Relaxed surfaces of Fe2GeO5 (P-1)

Miller indices refer to the conventional cell with roughly a = 7.5 Å, b = 8.3 Å, c = 5.9 Å, alpha = 90.0°, beta = 101.1°, gamma = 106.0°. A slab's termination, or an adsorbate's site, needn't be the most stable one. Unless it was free, the lattice is the bulk crystal's, which may come from another functional.

A (010) slab (16 Fe, 8 Ge and 40 O atoms), relaxed in r2SCAN:
64
Lattice="5.9157 0 0 -1.4584 7.4156 0 0 0 29.5118" pbc="T T F"
O 2.445 4.142 7.116
O -0.517 4.234 7.094
Fe 1.026 5.157 7.678
O 1.955 6.89 7.839
Ge 3.941 3.784 7.908
O -0.727 6.879 8.205
O 3.777 2.012 8.27
Fe 5.021 0.478 8.394
Fe 2.193 0.796 8.559
O 0.654 1.948 8.852
O 3.91 4.585 9.524
O 0.73 4.704 9.581
Fe -0.704 6.067 10.014
Ge 0.669 3.053 10.227
O 3.584 7.338 10.244
O 0.761 7.409 10.364
O 2.115 2.747 11.176
O 5.192 2.809 11.275
Ge 2.213 7.1 11.306
Fe 3.594 4.043 11.355
O -0.938 5.529 11.887
O 2.238 5.47 11.956
O 3.695 0.795 12.669
O 0.629 0.722 12.941
Fe 2.163 1.913 13.134
Fe 5.124 2.195 13.171
O 3.507 3.404 13.252
Ge -0.855 6.429 13.4
O 0.805 3.298 13.708
Fe 2.103 4.86 13.814
O 0.604 6.098 14.318
O 3.679 6.001 14.393
O 5.099 1.803 15.119
O 2.257 1.706 15.194
Fe 0.759 2.944 15.698
O 2.057 4.506 15.804
Ge 3.717 1.375 16.112
O -0.646 4.4 16.26
Fe 3.653 5.609 16.341
Fe 0.699 5.891 16.378
O 2.233 7.082 16.571
O -0.834 7.008 16.843
O 0.624 2.333 17.556
O 3.8 2.275 17.625
Ge 0.648 0.704 18.205
Fe -0.732 3.761 18.156
O 3.585 4.995 18.237
O 0.747 5.057 18.335
O 2.101 0.395 19.148
O 5.193 0.466 19.268
Ge 2.192 4.751 19.285
Fe 3.566 1.737 19.497
O 2.131 3.1 19.93
O 4.867 3.219 19.988
O 2.208 5.855 20.659
Fe 0.668 7.008 20.953
Fe 3.756 7.326 21.118
O -0.915 5.791 21.242
O 3.588 0.925 21.306
Ge 4.836 4.02 21.604
O 0.906 0.914 21.673
Fe 1.836 2.647 21.834
O 3.379 3.57 22.417
O 0.417 3.662 22.396

A (100) slab (16 Fe, 8 Ge and 40 O atoms), relaxed in r2SCAN:
64
Lattice="5.9157 0 0 0.0458 8.3734 0 0 0 27.0406" pbc="T T F"
O 3.74 7.231 7.141
O 0.782 7.398 7.141
O 0.772 2.716 7.293
O 3.703 3.534 7.292
Fe 0.771 0.841 7.428
Fe 3.703 5.413 7.422
O 2.37 1.073 8.446
O 5.072 1.079 8.421
O 2.107 5.181 8.443
O 5.319 5.171 8.409
Fe 5.194 3.127 8.517
Ge 0.747 6.283 8.479
Ge 3.773 8.338 8.486
Fe 2.24 3.128 8.559
O 0.736 2.966 9.922
O 3.745 3.314 9.931
O 0.738 7.215 9.974
O 3.778 7.378 9.967
Fe 2.26 7.278 11.196
O 2.142 0.981 11.439
Ge 0.709 1.987 11.385
Ge 3.789 4.254 11.423
O 5.221 0.929 11.499
O 2.339 5.244 11.512
Fe 5.214 7.311 11.463
O 5.181 5.326 11.571
O 3.599 7.565 12.649
Fe 3.624 1.179 12.73
O 0.884 7.09 12.666
O 0.692 3.116 12.75
O 3.86 3.09 12.751
Fe 0.854 5.072 12.831
Fe 2.191 7.45 14.21
O 2.307 1.033 14.29
O 5.055 1.059 14.29
Fe 5.291 2.97 14.311
O 5.361 4.957 14.391
O 2.161 5.432 14.375
O 3.693 3.22 15.541
O 3.779 7.197 15.469
O 0.706 7.279 15.528
O 0.857 3.168 15.602
Fe 3.746 5.211 15.578
Ge 5.171 8.268 15.617
Ge 2.29 2.162 15.656
Fe 0.785 5.244 15.845
O 5.17 0.835 17.11
O 2.263 1.183 17.119
O 5.183 5.144 17.074
O 2.306 5.307 17.067
Fe 0.759 1.021 18.481
Fe 3.72 1.022 18.524
O 0.629 3.076 18.594
O 3.843 3.07 18.62
Ge 5.188 4.184 18.555
Ge 2.298 6.239 18.562
O 0.938 7.341 18.598
O 3.642 7.351 18.632
Fe 2.228 3.308 19.613
Fe 5.258 7.109 19.618
O 5.212 0.615 19.748
O 2.227 1.433 19.748
O 2.262 5.125 19.899
O 5.22 5.291 19.9

A (101) slab (24 Fe, 12 Ge and 60 O atoms), relaxed in r2SCAN:
96
Lattice="8.3736 0 0 2.0341 10.2581 0 0 0 26.4023" pbc="T T F"
O 6.919 2.02 7.632
O 6.976 6.168 7.675
O 3.199 2.344 7.934
O 0.84 4.112 8.015
O 9.368 8.845 8.04
O 3.322 6.726 8.118
O 5.142 8.521 8.143
Fe 3.071 8.576 8.074
O 0.769 0.28 8.192
O 5.25 0.287 8.239
Ge 7.272 0.4 8.205
Fe 5.027 2.294 8.164
Fe 7.406 4.427 8.165
O 5.424 4.204 8.288
Fe 5.289 6.472 8.263
Ge 2.077 3.272 8.872
Ge 6.204 9.487 9.142
O 3.075 4.387 9.885
Fe 2.927 6.31 10.003
Fe 9.196 8.34 9.962
O 2.781 8.544 10.007
Fe 1.181 0.258 10.148
O 7.333 0.359 10.098
O 1.233 2.276 10.103
O 7.194 4.465 10.149
O 9.316 6.414 10.145
O 5.257 2.319 10.17
O 4.979 6.258 10.185
O 7.29 8.552 10.181
O 3.101 0.107 10.25
Fe 5.109 4.249 10.264
Ge 6.299 1.341 11.182
Ge 8.197 5.465 11.161
Fe 1.09 2.567 11.992
O 3.172 6.64 12.018
O 5.232 0.307 12.113
O 1.246 0.536 12.129
O 7.16 6.54 12.082
O 9.302 8.436 12.077
O 7.352 2.305 12.163
O 4.982 4.49 12.224
O 9.259 4.502 12.191
Fe 5.151 6.534 12.164
Fe 3.264 0.374 12.282
Fe 7.377 8.53 12.266
O 3.105 2.367 12.367
O 5.402 8.533 12.418
Ge 2.112 7.566 13.063
Ge 4.066 3.47 13.34
O 0.776 2.503 13.985
O 3.073 8.669 14.035
Fe 0.879 0.404 14.12
Fe 7.175 2.506 14.136
Fe 1.027 4.502 14.239
O 5.292 6.534 14.212
O 9.569 6.547 14.178
O 7.199 8.732 14.239
O 2.897 0.242 14.273
O 7.285 0.472 14.289
O 5.249 2.6 14.325
O 7.391 4.496 14.32
O 3.006 4.396 14.384
Fe 5.087 8.469 14.41
Ge 6.354 5.571 15.242
Ge 8.252 9.695 15.22
Fe 9.442 6.787 16.138
O 1.043 0.671 16.152
O 7.262 2.484 16.222
O 1.199 4.779 16.218
O 9.294 8.718 16.232
O 5.184 0.419 16.305
Fe 2.963 0.52 16.254
O 5.235 4.622 16.257
O 7.357 6.571 16.253
O 4.944 8.761 16.299
O 3.397 2.492 16.396
Fe 5.355 2.697 16.441
Fe 3.25 4.726 16.4
O 3.102 6.649 16.518
Ge 8.347 1.549 17.261
Ge 4.1 7.764 17.531
Fe 9.262 4.564 18.139
O 9.127 6.832 18.114
Ge 5.245 0.378 18.198
O 3.374 0.498 18.21
O 7.267 0.491 18.164
Fe 7.145 6.609 18.238
Fe 9.524 8.742 18.239
O 1.036 2.516 18.259
Fe 3.107 2.46 18.329
O 2.855 4.311 18.284
O 5.183 2.191 18.362
O 5.337 6.925 18.387
O 2.978 8.692 18.468
O 7.575 4.868 18.728
O 7.632 9.016 18.77

A (011) slab (24 Fe, 12 Ge and 60 O atoms), relaxed in r2SCAN:
96
Lattice="7.5576 0 0 -1.1481 10.2145 0 0 0 29.0412" pbc="T T F"
O 6.379 3.986 7.209
O 1.574 4.368 7.732
Fe 4.973 2.865 7.964
O 3.52 1.775 8.107
O 2.663 7.043 8.223
Fe 5.903 5.504 8.257
Fe 0.236 3.35 8.466
O 4.23 4.636 8.495
Ge 2.614 5.361 8.689
O 5.72 7.233 8.739
O 6.298 2.102 8.976
Fe 2.233 8.328 9.447
O 6.399 9.845 9.537
Ge 2.887 1.544 9.716
O 1.222 2.127 9.715
O -0.52 4.749 9.652
Ge 6.456 8.197 9.987
O 0.573 7.574 10.072
O 2.006 10.07 10.172
Fe 7.11 1.186 10.439
O 2.233 5.179 10.408
O 3.759 2.54 10.906
O 3.091 7.792 11.045
Ge 6.514 4.497 11.314
O 4.916 5.245 11.386
O 5.562 0.293 11.622
Fe 1.392 6.641 11.605
O 5.845 8.014 11.64
O 6.5 2.798 11.677
Fe 3.237 4.173 11.784
Fe 2.756 9.451 12.149
O 0.619 0.642 12.228
O 0.021 5.479 12.314
Fe 4.363 6.877 12.34
Fe 4.985 1.909 12.618
O 1.743 3.289 12.797
O 1.239 8.285 12.797
O 2.656 5.785 12.858
Fe 5.675 9.658 12.892
O 3.276 0.856 13.032
Ge 1.677 1.593 13.265
O 4.441 3.561 13.469
O 4.017 8.534 13.455
Fe 1.164 4.839 13.904
O 5.932 1.003 14.099
O 5.181 6.251 14.076
Ge 0.635 8.159 14.442
O 6.524 8.748 14.417
O 6.997 3.991 14.624
Ge 5.329 4.58 14.599
O 1.179 1.521 14.942
O 0.783 6.488 14.965
Fe 4.799 7.901 15.137
O 1.946 4.205 15.587
O 1.522 9.178 15.572
Ge 5.435 0.931 15.776
O 3.835 1.668 16.009
Fe 0.288 3.081 16.149
O 4.724 4.455 16.244
O 3.308 6.954 16.183
O 4.22 9.45 16.244
Fe 2.127 0.616 16.423
Fe 1.601 5.862 16.701
O 5.943 7.26 16.727
O 6.493 1.883 16.813
Fe 3.208 3.288 16.892
Fe 2.727 8.566 17.257
O 1.55 2.231 17.419
O 0.119 4.725 17.401
Fe 4.572 6.098 17.436
O -0.537 9.941 17.364
O 1.047 7.494 17.655
Ge -0.55 8.242 17.728
O 2.872 4.947 17.996
O 2.205 10.199 18.135
Fe 0.001 1.338 18.602
O 3.731 7.56 18.633
O 3.958 2.669 18.87
O 5.391 5.165 18.969
Ge -0.493 4.542 19.055
O 5.889 0.397 19.326
Ge 4.225 0.981 19.325
O 6.483 7.99 19.389
O 7.122 2.894 19.504
Fe 3.73 4.411 19.594
O 0.813 0.423 20.065
O 0.244 5.506 20.302
Ge 3.349 7.378 20.352
O 1.733 8.103 20.546
Fe 5.727 9.39 20.575
O 3.3 5.696 20.818
Fe 0.06 7.235 20.784
O 3.592 0.75 20.934
Fe 0.99 9.874 21.077
O 4.389 8.371 21.309
O -0.415 8.753 21.833
